Relaxed surfaces of HfSn2 (P6222)

Miller indices refer to the conventional cell with roughly a = 5.5 Å, c = 7.6 Å. A slab's termination, or an adsorbate's site, needn't be the most stable one. Unless it was free, the lattice is the bulk crystal's, which may come from another functional.

A (11-21) slab with N added as an adsorbate (9 Hf, 1 N and 18 Sn atoms), relaxed in RPBE with the first 15 atoms held:
28
Lattice="9.5559 0 0 4.6542 8.3458 0 0 0 21.1503" pbc="T T F"
Sn 7.462 5.496 6.267
Sn 5.829 8.231 6.348
Sn 7.043 0.542 6.537
Sn 4.129 5.78 6.585
Sn 2.72 2.487 6.825
Hf 9.176 2.712 6.764
Hf 5.668 3.201 6.903
Sn 10.544 5.33 7.014
Hf 8.893 8.004 7.161
Sn 9.114 0.637 8.977
Sn 7.494 3.588 9.148
Hf 5.94 6.287 9.127
Sn 5.565 1.182 9.325
Sn 3.826 4.144 9.325
Hf 11.806 6.827 9.325
Hf 10.472 3.36 9.518
Sn 2.547 0.7 9.558
Sn 8.992 6.181 9.713
Hf 7.506 1.601 11.482
Sn 4.284 7.311 11.619
Sn 5.808 4.264 11.884
Hf 3.812 1.877 11.975
Hf 7.259 7.091 11.999
Sn 11.87 4.737 12.09
Sn 8.823 4.356 12.348
Sn 10.46 7.689 12.429
Sn 10.353 1.826 12.466
N 3.687 0.147 12.936

A (11-21) slab with N added as an adsorbate (9 Hf, 1 N and 18 Sn atoms), relaxed in RPBE with the first 15 atoms held:
28
Lattice="9.5559 0 0 4.6542 8.3458 0 0 0 21.1503" pbc="T T F"
Sn 7.462 5.496 6.267
Sn 5.829 8.231 6.348
Sn 7.043 0.542 6.537
Sn 4.129 5.78 6.585
Sn 2.72 2.487 6.825
Hf 9.176 2.712 6.764
Hf 5.668 3.201 6.903
Sn 10.544 5.33 7.014
Hf 8.893 8.004 7.161
Sn 9.114 0.637 8.977
Sn 7.494 3.588 9.148
Hf 5.94 6.287 9.127
Sn 5.565 1.182 9.325
Sn 3.826 4.144 9.325
Hf 11.806 6.827 9.325
Hf 10.498 3.359 9.498
Sn 2.564 0.716 9.55
Sn 8.953 6.158 9.632
Hf 7.371 1.456 11.647
Sn 4.154 7.208 11.667
Sn 5.715 4.473 11.819
Hf 7.112 7.089 11.87
Hf 4.078 1.885 11.982
Sn 11.786 4.517 12.139
Sn 0.982 1.541 12.341
Sn 8.731 4.123 12.276
Sn 10.07 7.341 12.334
N 5.771 1.235 12.824

A (11-21) slab (9 Hf and 18 Sn atoms), relaxed in RPBE with the first 15 atoms held:
27
Lattice="9.5559 0 0 4.6542 8.3458 0 0 0 21.1503" pbc="T T F"
Sn 7.462 5.496 6.267
Sn 5.829 8.231 6.348
Sn 7.043 0.542 6.537
Sn 4.129 5.78 6.585
Sn 2.72 2.487 6.825
Hf 9.176 2.712 6.764
Hf 5.668 3.201 6.903
Sn 10.544 5.33 7.014
Hf 8.893 8.004 7.161
Sn 9.114 0.637 8.977
Sn 7.494 3.588 9.148
Hf 5.94 6.287 9.127
Sn 5.565 1.182 9.325
Sn 3.826 4.144 9.325
Hf 11.806 6.827 9.325
Sn 2.528 0.674 9.512
Hf 10.478 3.345 9.523
Sn 8.971 6.159 9.679
Hf 7.537 1.6 11.496
Sn 4.176 7.208 11.65
Hf 3.759 2.071 11.761
Sn 5.801 4.31 11.847
Hf 7.125 7.113 11.886
Sn 11.795 4.68 12.066
Sn 10.06 7.916 12.118
Sn 8.822 4.359 12.3
Sn 10.43 1.621 12.393
